Relaxed structures from a DFT study of interstitial O at the metastable form of the coincidence interface of tetragonal MoSi2(110) with O-terminated α-quartz SiO2(0001)

They can include metastable forms and reference structures, such as a clean host or a free molecule. Learned potentials proposed many of the starting structures, and made any amorphous part.

A slab (Mo47O84Si129, net moment 3.6 μB), relaxed in r2SCAN with the first 48 atoms held:
260
Lattice="13.5521 0 0 6.7438 11.755 0 0 0 35.91" pbc="T T F"
Si 11.629 4.915 14.984
Si 16.412 6.561 15.229
Si 6.897 3.696 15.343
Si 12.889 10.057 15.307
Si 10.749 0.169 15.443
Si 2.037 1.526 15.464
O 11.441 3.391 15.498
Si 7.869 8.209 15.552
O 16.243 5.187 16.089
O 13.506 8.804 16.125
O 2.252 0.127 16.235
O 16.265 7.817 16.206
O 7.321 2.45 16.288
O 6.627 4.956 16.338
O 11.479 5.898 16.261
O 17.121 10.687 16.451
O 12.354 11.065 16.483
O 11.217 1.247 16.599
O 8.364 7.029 16.608
O 7.086 9.258 16.568
O 1.825 2.641 16.655
Si 11.406 2.902 17.094
Si 16.162 5.183 17.779
Si 13.852 8.949 17.808
Si 11.579 5.293 17.901
Si 15.999 10.393 17.863
Si 7.041 2.45 17.971
Si 7.023 5.032 18.02
Si 9.335 6.453 18.048
Si 6.999 10.368 17.986
Si 11.564 10.442 18.001
Si 2.583 2.683 18.193
Mo 13.804 3.891 18.23
Mo 16.165 7.792 18.203
Mo 9.335 11.605 18.162
Mo 18.325 11.553 18.248
Mo 4.813 3.811 18.348
Mo 9.316 3.824 18.268
Si 13.864 6.447 18.31
Mo 7.016 7.773 18.266
Mo 11.55 7.816 18.341
Mo 13.792 11.643 18.301
Si 9.194 1.23 18.445
Si 4.851 1.255 18.372
Si 4.839 6.353 18.38
Si 9.421 9.106 18.389
Si 18.327 9.046 18.489
Si 13.203 1.589 18.633
O 3.881 2.502 6.498
O 10.236 9.242 6.721
O 4.846 1.267 6.786
O 8.738 5.082 6.78
O 5.329 7.555 6.796
O 12.91 1.071 6.86
O 15.032 11.206 6.994
O 15.057 5.229 7.104
O 7.734 10.999 7.83
Si 4.482 2.304 7.989
O 8.23 6.041 7.977
O 17.541 9.391 7.969
Si 13.519 0.514 8.241
Si 9.959 9.834 8.201
O 15.641 4.261 8.252
Si 9.051 4.68 8.315
Si 5.043 8.123 8.28
O 9.096 11.273 8.271
O 16.184 9.05 8.382
Si 15.353 10.523 8.404
O 5.633 3.258 8.569
Si 14.589 5.442 8.642
O 10.536 4.726 8.891
O 6.376 8.697 8.984
O 9.103 8.715 9.004
O 11.323 10.266 8.963
O 12.275 0.009 9.147
O 14.401 1.549 9.12
O 8.248 3.5 9.055
O 13.1 5.118 9.101
O 3.6 1.774 9.21
O 14.002 10.1 9.203
O 4.311 7.11 9.308
O 16.295 11.526 9.266
O 15.155 6.665 9.516
Si 6.761 3.432 9.705
Si 7.73 8.615 9.849
Si 11.732 4.974 9.938
Si 2.19 1.687 9.992
Si 12.583 10.153 9.963
Si 17.695 11.651 10.051
Si 16.591 6.888 10.261
O 6.506 4.809 10.511
O 7.721 7.206 10.641
O 6.72 2.171 10.704
O 2.067 3.1 10.772
O 11.421 6.327 10.767
O 12.418 8.805 10.839
O 10.793 1.247 10.927
O 11.86 3.711 10.939
O 7.772 9.836 10.921
O 17.889 10.364 11.031
O 12.562 11.432 10.964
O 2.285 0.48 11.075
O 3.32 5.498 11.051
O 16.435 8.123 11.304
Si 7.166 5.939 11.452
Si 6.374 0.98 11.725
Si 11.92 7.547 11.702
Si 11.226 2.506 11.811
Si 2.561 4.264 11.755
Si 8.366 10.995 11.862
Si 17.179 9.345 12.059
O 8.471 5.3 12.175
O 14.73 4.82 12.385
O 7.76 0.608 12.498
O 6.013 6.391 12.493
O 9.906 3.073 12.573
O 13.174 7.027 12.585
O 10.681 8.018 12.654
O 7.102 11.535 12.722
O 5.233 1.494 12.766
O 3.613 3.661 12.818
O 9.527 10.409 12.841
O 12.352 1.991 12.865
O 16.08 10.189 12.911
O 18.322 8.712 13.034
Si 9.235 4.381 13.247
Si 14.055 5.915 13.349
Si 5.428 7.359 13.639
Si 15.215 11.387 13.56
Si 13.136 0.827 13.657
Si 4.443 2.581 13.666
Si 10.251 9.217 13.651
O 10.44 5.234 13.93
O 15.245 6.666 14.123
O 13.087 5.095 14.349
O 8.139 3.957 14.357
O 11.607 9.7 14.394
O 9.471 0.507 14.527
O 4.319 6.572 14.509
O 14.038 10.762 14.459
O 18.806 11.71 14.535
O 14.227 1.551 14.61
O 3.372 1.828 14.62
O 5.531 3.38 14.557
O 6.722 7.723 14.559
O 9.174 8.722 14.781
Mo 1.442 1.857 20.425
Si 8.219 3.177 20.434
Si 10.451 4.476 20.38
Si 14.953 4.501 20.423
Si 14.995 7.118 20.447
Si 12.706 8.431 20.438
Si 8.195 11.012 20.417
Si 12.713 10.995 20.431
Si 17.19 11.008 20.415
Si 3.674 0.538 20.473
Si 8.175 0.525 20.535
Mo 10.477 1.847 20.517
Mo 5.934 1.86 20.543
Si 3.693 3.2 20.494
Si 12.691 3.279 20.451
Si 5.947 4.452 20.453
Mo 3.679 5.805 20.537
Mo 8.199 5.8 20.469
Mo 12.717 5.815 20.495
Si 5.954 7.089 20.502
Si 10.466 7.106 20.467
Si 8.159 8.386 20.461
Si 17.175 8.393 20.548
Mo 5.941 9.703 20.54
Mo 14.968 9.702 20.537
Si 12.711 0.45 20.596
Mo 10.431 9.722 20.552
Si 4.831 1.219 22.722
Si 9.358 1.228 22.713
Si 13.86 1.231 22.734
Si 2.536 2.518 22.728
Mo 4.813 3.827 22.748
Mo 9.339 3.828 22.743
Mo 13.844 3.822 22.73
Si 7.083 5.141 22.715
Si 11.588 5.148 22.736
Si 16.097 5.139 22.749
Si 4.793 6.43 22.735
Si 9.306 6.43 22.699
Si 13.823 6.448 22.723
Mo 11.582 7.752 22.747
Si 9.32 9.058 22.73
Si 13.845 9.064 22.727
Si 18.359 9.054 22.746
Si 16.073 10.351 22.738
Mo 9.291 11.685 22.75
Si 7.077 2.522 22.756
Si 11.583 2.531 22.766
Mo 7.059 7.742 22.759
Mo 16.091 7.741 22.776
Si 7.059 10.345 22.761
Si 11.582 10.361 22.761
Mo 13.829 11.671 22.78
Mo 18.34 11.668 22.766
Si 10.454 7.113 24.936
Si 3.678 0.539 24.982
Si 12.697 0.545 25.008
Si 8.206 0.588 25.03
Mo 1.414 1.871 24.995
Mo 5.944 1.879 25.008
Mo 10.478 1.893 25.045
Si 3.706 3.185 24.983
Si 8.218 3.202 25.006
Si 5.922 4.467 24.996
Si 10.463 4.495 25.039
Si 14.956 4.479 25.02
Mo 3.678 5.776 24.992
Mo 8.191 5.801 24.994
Mo 12.711 5.806 25.001
Si 5.946 7.091 25.033
Si 14.971 7.125 25.036
Si 8.176 8.388 25.032
Si 12.732 8.426 25.049
Si 17.228 8.407 24.995
Mo 5.931 9.685 24.982
Mo 10.435 9.702 24.973
Mo 14.966 9.715 25.009
Si 8.171 11.004 25.01
Si 17.207 11.01 25.022
Si 12.72 3.194 25.08
Si 12.711 11.004 25.065
Si 2.643 2.385 27.108
Si 7.106 2.57 27.239
Mo 4.783 3.776 27.248
Mo 9.342 3.883 27.215
Si 7.013 5.078 27.202
Si 9.393 6.489 27.198
Mo 11.574 7.778 27.193
Mo 16.131 7.773 27.195
Mo 9.255 11.657 27.162
Mo 13.805 11.701 27.239
Mo 18.303 11.655 27.174
Si 4.775 1.109 27.254
Si 13.771 1.155 27.254
Mo 13.908 3.817 27.25
Si 16.135 5.264 27.258
Si 4.772 6.428 27.26
Si 13.899 6.421 27.302
Mo 7.083 7.679 27.253
Si 9.328 9.088 27.254
Si 18.398 9.05 27.252
Si 6.987 10.302 27.267
Si 11.479 10.353 27.315
Si 16.039 10.385 27.268
Si 9.353 1.252 27.422
Si 11.657 5.158 27.37
Mo 11.559 2.548 27.468
Mo 13.792 9.122 27.619
Si 2.655 3.729 29.026
Si 5.896 1.933 29.122
Si 8.127 5.907 29.064
Si 1.624 1.592 29.173
Si 12.727 7.234 29.327
Si 14.964 7.738 29.388

A slab (Mo47O85Si129, net moment 3.6 μB), relaxed in r2SCAN with the first 48 atoms held:
261
Lattice="13.5521 0 0 6.7438 11.755 0 0 0 35.91" pbc="T T F"
Si 11.629 4.915 14.984
Si 16.412 6.561 15.229
Si 6.897 3.696 15.343
Si 12.889 10.057 15.307
Si 10.749 0.169 15.443
Si 2.037 1.526 15.464
O 11.441 3.391 15.498
Si 7.869 8.209 15.552
O 16.243 5.187 16.089
O 13.506 8.804 16.125
O 2.252 0.127 16.235
O 16.265 7.817 16.206
O 7.321 2.45 16.288
O 6.627 4.956 16.338
O 11.479 5.898 16.261
O 17.121 10.687 16.451
O 12.354 11.065 16.483
O 11.217 1.247 16.599
O 8.364 7.029 16.608
O 7.086 9.258 16.568
O 1.825 2.641 16.655
Si 11.406 2.902 17.094
Si 16.162 5.183 17.779
Si 13.852 8.949 17.808
Si 11.579 5.293 17.901
Si 15.999 10.393 17.863
Si 7.041 2.45 17.971
Si 7.023 5.032 18.02
Si 9.335 6.453 18.048
Si 6.999 10.368 17.986
Si 11.564 10.442 18.001
Si 2.583 2.683 18.193
Mo 13.804 3.891 18.23
Mo 16.165 7.792 18.203
Mo 9.335 11.605 18.162
Mo 18.325 11.553 18.248
Mo 4.813 3.811 18.348
Mo 9.316 3.824 18.268
Si 13.864 6.447 18.31
Mo 7.016 7.773 18.266
Mo 11.55 7.816 18.341
Mo 13.792 11.643 18.301
Si 9.194 1.23 18.445
Si 4.851 1.255 18.372
Si 4.839 6.353 18.38
Si 9.421 9.106 18.389
Si 18.327 9.046 18.489
Si 13.203 1.589 18.633
O 3.877 2.508 6.499
O 10.237 9.241 6.721
O 4.844 1.274 6.782
O 8.741 5.079 6.782
O 5.331 7.553 6.797
O 12.905 1.069 6.861
O 15.031 11.204 6.993
O 15.06 5.229 7.105
O 7.735 10.999 7.828
Si 4.48 2.306 7.988
O 8.235 6.039 7.979
O 17.541 9.39 7.968
Si 13.519 0.513 8.24
Si 9.959 9.833 8.201
O 15.644 4.262 8.255
Si 9.053 4.676 8.317
Si 5.043 8.123 8.28
O 9.097 11.273 8.27
O 16.185 9.05 8.383
Si 15.353 10.523 8.403
O 5.63 3.26 8.57
Si 14.589 5.442 8.642
O 10.537 4.715 8.893
O 6.375 8.699 8.985
O 9.103 8.716 9.004
O 11.324 10.265 8.962
O 12.278 0.006 9.149
O 14.401 1.549 9.117
O 8.246 3.498 9.056
O 13.101 5.118 9.101
O 3.6 1.771 9.208
O 14.002 10.101 9.203
O 4.311 7.109 9.309
O 16.296 11.526 9.264
O 15.155 6.667 9.516
Si 6.759 3.43 9.706
Si 7.73 8.614 9.849
Si 11.732 4.972 9.939
Si 2.19 1.686 9.991
Si 12.583 10.152 9.963
Si 17.695 11.652 10.051
Si 16.59 6.888 10.261
O 6.505 4.805 10.515
O 7.72 7.202 10.636
O 6.717 2.167 10.703
O 2.068 3.1 10.77
O 11.418 6.327 10.763
O 12.42 8.803 10.838
O 10.793 1.252 10.921
O 11.864 3.714 10.944
O 7.772 9.832 10.924
O 17.888 10.368 11.035
O 12.561 11.429 10.966
O 2.281 0.479 11.074
O 3.319 5.499 11.052
O 16.436 8.125 11.303
Si 7.166 5.938 11.452
Si 6.374 0.977 11.726
Si 11.921 7.545 11.699
Si 11.227 2.506 11.811
Si 2.563 4.262 11.755
Si 8.367 10.994 11.862
Si 17.179 9.346 12.06
O 8.472 5.302 12.176
O 14.733 4.813 12.391
O 7.762 0.606 12.496
O 6.013 6.393 12.492
O 9.907 3.074 12.572
O 13.176 7.02 12.579
O 10.684 8.016 12.654
O 7.104 11.532 12.725
O 5.236 1.491 12.769
O 3.619 3.658 12.813
O 9.53 10.408 12.839
O 12.352 1.987 12.864
O 16.079 10.187 12.914
O 18.322 8.712 13.035
Si 9.235 4.381 13.247
Si 14.056 5.913 13.349
Si 5.428 7.359 13.64
Si 15.215 11.386 13.561
Si 13.136 0.825 13.658
Si 4.445 2.579 13.665
Si 10.252 9.216 13.65
O 10.439 5.234 13.931
O 15.244 6.666 14.123
O 13.087 5.095 14.349
O 8.138 3.956 14.356
O 11.607 9.698 14.395
O 9.471 0.507 14.526
O 4.319 6.571 14.508
O 14.037 10.764 14.459
O 18.806 11.709 14.536
O 14.227 1.551 14.611
O 3.371 1.828 14.618
O 5.53 3.379 14.559
O 6.721 7.722 14.56
O 9.173 8.721 14.779
Mo 1.443 1.856 20.422
Si 8.218 3.176 20.435
Si 12.69 3.279 20.449
Si 10.45 4.475 20.378
Si 14.954 4.503 20.421
Si 14.996 7.119 20.445
Si 12.707 8.431 20.438
Si 8.195 11.011 20.416
Si 12.713 10.994 20.431
Si 17.191 11.008 20.416
Si 3.676 0.538 20.474
Si 8.175 0.526 20.536
Mo 10.476 1.846 20.517
Mo 5.933 1.859 20.547
Si 3.694 3.201 20.492
Si 5.947 4.451 20.457
Mo 3.681 5.803 20.537
Mo 8.199 5.799 20.471
Mo 12.716 5.816 20.491
Si 5.955 7.087 20.501
Si 10.464 7.106 20.466
Si 8.159 8.384 20.46
Si 17.176 8.394 20.546
Mo 5.942 9.703 20.539
Mo 14.968 9.705 20.54
Si 12.712 0.45 20.596
Mo 10.431 9.722 20.553
Si 4.831 1.219 22.734
Si 9.358 1.224 22.718
Si 13.863 1.235 22.735
Si 2.54 2.525 22.715
Mo 9.336 3.821 22.744
Mo 13.844 3.824 22.721
Si 7.082 5.136 22.72
Si 11.588 5.148 22.727
Si 16.099 5.141 22.747
Si 4.793 6.428 22.735
Si 9.305 6.426 22.7
Si 13.825 6.452 22.715
Mo 11.58 7.754 22.743
Si 9.32 9.056 22.728
Si 13.846 9.067 22.728
Si 18.362 9.053 22.739
Si 16.077 10.351 22.738
Si 7.072 2.519 22.762
Si 11.584 2.527 22.758
Mo 4.814 3.822 22.757
Mo 7.058 7.741 22.76
Mo 16.094 7.743 22.772
Si 7.06 10.344 22.758
Si 11.581 10.361 22.764
Mo 9.293 11.685 22.751
Mo 13.827 11.672 22.786
Mo 18.341 11.666 22.767
Si 10.454 7.11 24.932
Si 3.665 0.538 24.977
Si 12.705 0.542 25.011
Si 8.206 0.581 25.03
Mo 1.421 1.877 24.98
Mo 5.939 1.869 25.043
Mo 10.485 1.88 25.042
Si 3.676 3.178 25.015
Si 8.222 3.186 25.004
Si 5.922 4.463 25.012
Si 10.457 4.496 25.022
Si 14.959 4.501 25.003
Mo 3.669 5.781 24.991
Mo 8.195 5.787 24.997
Mo 12.706 5.813 24.984
Si 5.944 7.074 25.025
Si 14.974 7.137 25.026
Si 8.181 8.372 25.018
Si 12.729 8.43 25.041
Si 17.235 8.406 24.987
Mo 5.931 9.692 24.983
Mo 10.427 9.704 24.981
Mo 14.971 9.724 25.016
Si 8.169 10.998 25.013
Si 17.219 11.008 25.039
Si 12.695 3.202 25.067
Si 12.709 10.999 25.073
Si 13.784 1.389 27.125
Si 4.7 1.08 27.203
Si 2.561 2.345 27.226
Mo 4.784 3.779 27.226
Mo 9.365 3.861 27.191
Mo 13.869 3.901 27.197
Si 9.418 6.454 27.197
Mo 7.085 7.63 27.223
Mo 11.584 7.787 27.191
Mo 16.14 7.801 27.19
Si 7.043 10.12 27.229
Mo 9.199 11.597 27.2
Mo 18.387 11.666 27.225
Si 9.416 1.209 27.334
Si 7.108 2.605 27.307
Si 6.99 5.049 27.265
Si 11.645 5.176 27.324
Si 16.14 5.302 27.282
Si 4.787 6.414 27.266
Si 13.904 6.466 27.292
Si 9.346 9.019 27.266
Si 18.4 8.991 27.253
Si 11.459 10.346 27.323
Si 16.087 10.395 27.28
Mo 13.81 11.684 27.253
Mo 11.56 2.57 27.54
Mo 13.802 9.154 27.597
O 7.009 1.698 28.786
Si 7.073 11.721 28.925
Si 2.478 3.775 28.996
Si 8.154 5.926 29.068
Si 5.384 2.242 29.198
Si 12.745 7.282 29.328
Si 14.975 7.777 29.383

A slab (Mo47O85Si129, net moment 3.6 μB), relaxed in r2SCAN with the first 48 atoms held:
261
Lattice="13.5521 0 0 6.7438 11.755 0 0 0 35.91" pbc="T T F"
Si 11.629 4.915 14.984
Si 16.412 6.561 15.229
Si 6.897 3.696 15.343
Si 12.889 10.057 15.307
Si 10.749 0.169 15.443
Si 2.037 1.526 15.464
O 11.441 3.391 15.498
Si 7.869 8.209 15.552
O 16.243 5.187 16.089
O 13.506 8.804 16.125
O 2.252 0.127 16.235
O 16.265 7.817 16.206
O 7.321 2.45 16.288
O 6.627 4.956 16.338
O 11.479 5.898 16.261
O 17.121 10.687 16.451
O 12.354 11.065 16.483
O 11.217 1.247 16.599
O 8.364 7.029 16.608
O 7.086 9.258 16.568
O 1.825 2.641 16.655
Si 11.406 2.902 17.094
Si 16.162 5.183 17.779
Si 13.852 8.949 17.808
Si 11.579 5.293 17.901
Si 15.999 10.393 17.863
Si 7.041 2.45 17.971
Si 7.023 5.032 18.02
Si 9.335 6.453 18.048
Si 6.999 10.368 17.986
Si 11.564 10.442 18.001
Si 2.583 2.683 18.193
Mo 13.804 3.891 18.23
Mo 16.165 7.792 18.203
Mo 9.335 11.605 18.162
Mo 18.325 11.553 18.248
Mo 4.813 3.811 18.348
Mo 9.316 3.824 18.268
Si 13.864 6.447 18.31
Mo 7.016 7.773 18.266
Mo 11.55 7.816 18.341
Mo 13.792 11.643 18.301
Si 9.194 1.23 18.445
Si 4.851 1.255 18.372
Si 4.839 6.353 18.38
Si 9.421 9.106 18.389
Si 18.327 9.046 18.489
Si 13.203 1.589 18.633
O 3.887 2.49 6.498
O 10.237 9.24 6.722
O 4.85 1.256 6.792
O 8.739 5.08 6.782
O 5.329 7.554 6.795
O 12.909 1.067 6.859
O 15.032 11.205 6.994
O 15.056 5.23 7.103
O 7.735 10.998 7.831
Si 4.485 2.298 7.989
O 8.233 6.04 7.979
O 17.542 9.391 7.969
Si 13.52 0.512 8.24
Si 9.96 9.833 8.201
O 15.642 4.262 8.251
Si 9.053 4.678 8.316
Si 5.044 8.123 8.28
O 9.097 11.273 8.27
O 16.186 9.05 8.382
Si 15.354 10.523 8.404
O 5.635 3.255 8.568
Si 14.59 5.442 8.642
O 10.538 4.72 8.89
O 6.377 8.697 8.983
O 9.104 8.716 9.005
O 11.325 10.265 8.962
O 12.277 0.008 9.148
O 14.402 1.549 9.117
O 8.249 3.499 9.057
O 13.102 5.118 9.103
O 3.601 1.773 9.211
O 14.003 10.099 9.203
O 4.312 7.109 9.308
O 16.296 11.525 9.266
O 15.156 6.666 9.515
Si 6.761 3.43 9.706
Si 7.731 8.614 9.849
Si 11.732 4.973 9.939
Si 2.19 1.686 9.991
Si 12.584 10.152 9.962
Si 17.696 11.651 10.051
Si 16.592 6.888 10.26
O 6.504 4.806 10.511
O 7.721 7.202 10.637
O 6.719 2.169 10.705
O 2.066 3.099 10.771
O 11.419 6.327 10.764
O 12.419 8.804 10.839
O 10.794 1.249 10.925
O 11.862 3.713 10.942
O 7.771 9.832 10.925
O 3.32 5.497 11.05
O 17.89 10.366 11.033
O 12.563 11.43 10.964
O 2.282 0.478 11.073
O 16.437 8.123 11.304
Si 7.166 5.937 11.451
Si 6.375 0.978 11.726
Si 11.921 7.545 11.7
Si 11.227 2.506 11.811
Si 2.563 4.262 11.754
Si 8.366 10.993 11.862
Si 17.18 9.345 12.06
O 8.471 5.299 12.174
O 14.733 4.816 12.389
O 7.762 0.606 12.497
O 6.014 6.391 12.492
O 9.907 3.073 12.573
O 13.175 7.023 12.581
O 10.683 8.017 12.655
O 7.103 11.534 12.724
O 5.235 1.491 12.768
O 3.617 3.658 12.814
O 9.529 10.408 12.84
O 12.353 1.99 12.864
O 16.08 10.187 12.912
O 18.323 8.712 13.035
Si 9.235 4.38 13.247
Si 14.056 5.914 13.349
Si 5.429 7.359 13.639
Si 15.216 11.386 13.561
Si 13.136 0.826 13.657
Si 4.444 2.579 13.665
Si 10.251 9.217 13.651
O 10.439 5.234 13.931
O 15.244 6.667 14.124
O 13.086 5.095 14.348
O 8.138 3.957 14.356
O 11.606 9.699 14.395
O 9.471 0.506 14.527
O 4.319 6.571 14.508
O 14.038 10.761 14.459
O 18.806 11.709 14.536
O 14.227 1.551 14.611
O 3.371 1.828 14.618
O 5.53 3.379 14.559
O 6.722 7.721 14.56
O 9.173 8.722 14.78
Mo 1.442 1.856 20.426
Si 8.219 3.176 20.434
Si 10.451 4.474 20.377
Si 14.954 4.502 20.422
Si 14.996 7.119 20.445
Si 12.708 8.432 20.435
Si 8.194 11.012 20.416
Si 12.714 10.995 20.431
Si 17.192 11.009 20.419
Si 3.675 0.538 20.474
Si 8.176 0.526 20.537
Mo 10.478 1.846 20.519
Mo 5.932 1.861 20.547
Si 3.692 3.2 20.492
Si 12.691 3.278 20.452
Si 5.945 4.451 20.456
Mo 3.68 5.802 20.538
Mo 8.198 5.799 20.468
Mo 12.717 5.816 20.491
Si 5.954 7.088 20.5
Si 10.465 7.107 20.462
Si 8.157 8.385 20.457
Si 17.176 8.395 20.546
Mo 5.941 9.705 20.541
Mo 14.97 9.705 20.542
Si 12.712 0.452 20.601
Mo 10.431 9.723 20.551
Si 4.831 1.219 22.735
Si 9.36 1.226 22.718
Si 13.863 1.234 22.745
Si 2.54 2.525 22.722
Mo 9.337 3.822 22.744
Mo 13.845 3.823 22.727
Si 7.079 5.136 22.713
Si 11.589 5.147 22.724
Si 4.791 6.43 22.732
Si 9.307 6.428 22.684
Si 13.825 6.452 22.713
Mo 11.581 7.755 22.735
Si 9.319 9.056 22.72
Si 13.846 9.067 22.726
Si 18.361 9.055 22.742
Si 16.078 10.352 22.747
Si 7.074 2.518 22.757
Si 11.583 2.526 22.77
Mo 4.812 3.821 22.758
Si 16.099 5.14 22.751
Mo 7.056 7.742 22.758
Mo 16.096 7.741 22.772
Si 7.058 10.345 22.762
Si 11.581 10.36 22.757
Mo 9.291 11.684 22.752
Mo 13.827 11.677 22.784
Mo 18.343 11.668 22.776
Si 10.457 7.112 24.914
Si 3.664 0.534 24.968
Si 12.701 0.545 25.036
Si 8.213 0.589 25.035
Mo 1.426 1.876 24.995
Mo 5.942 1.869 25.044
Si 3.684 3.181 25.048
Si 8.221 3.197 25.001
Si 5.908 4.452 24.998
Si 10.459 4.496 25.021
Si 14.958 4.497 25.01
Mo 3.675 5.775 24.997
Mo 8.195 5.794 24.975
Mo 12.705 5.813 24.978
Si 5.94 7.078 25.02
Si 14.975 7.137 25.016
Si 8.182 8.374 25.011
Si 12.736 8.431 25.047
Si 17.233 8.41 24.991
Mo 5.93 9.691 24.993
Mo 10.427 9.7 24.973
Mo 14.966 9.724 25.011
Si 8.167 11.001 25.017
Si 12.704 10.994 25.044
Si 17.218 11.011 25.05
Mo 10.48 1.882 25.062
Si 12.705 3.204 25.071
Si 7.031 5.083 27.133
Si 4.703 1.084 27.17
Si 13.796 1.393 27.154
Si 2.586 2.335 27.25
Mo 9.358 3.881 27.192
Mo 13.884 3.909 27.214
Si 9.426 6.452 27.166
Mo 7.092 7.622 27.227
Mo 11.591 7.776 27.174
Mo 16.132 7.796 27.183
Si 7.039 10.115 27.239
Mo 9.21 11.593 27.195
Mo 13.81 11.696 27.235
Mo 18.363 11.666 27.25
Si 7.167 2.536 27.343
Mo 4.789 3.784 27.265
Si 11.655 5.173 27.33
Si 16.148 5.297 27.27
Si 4.782 6.421 27.281
Si 13.909 6.471 27.263
Si 9.357 9.019 27.262
Si 18.397 8.985 27.268
Si 11.486 10.328 27.284
Si 16.065 10.394 27.266
Si 9.362 1.232 27.456
Mo 11.546 2.562 27.499
Mo 13.808 9.105 27.669
O 6.307 2.908 28.823
Si 7.077 11.699 28.932
Si 2.486 3.79 28.988
Si 8.125 5.944 29.021
Si 5.983 1.247 29.198
Si 12.739 7.189 29.32
Si 14.976 7.707 29.403
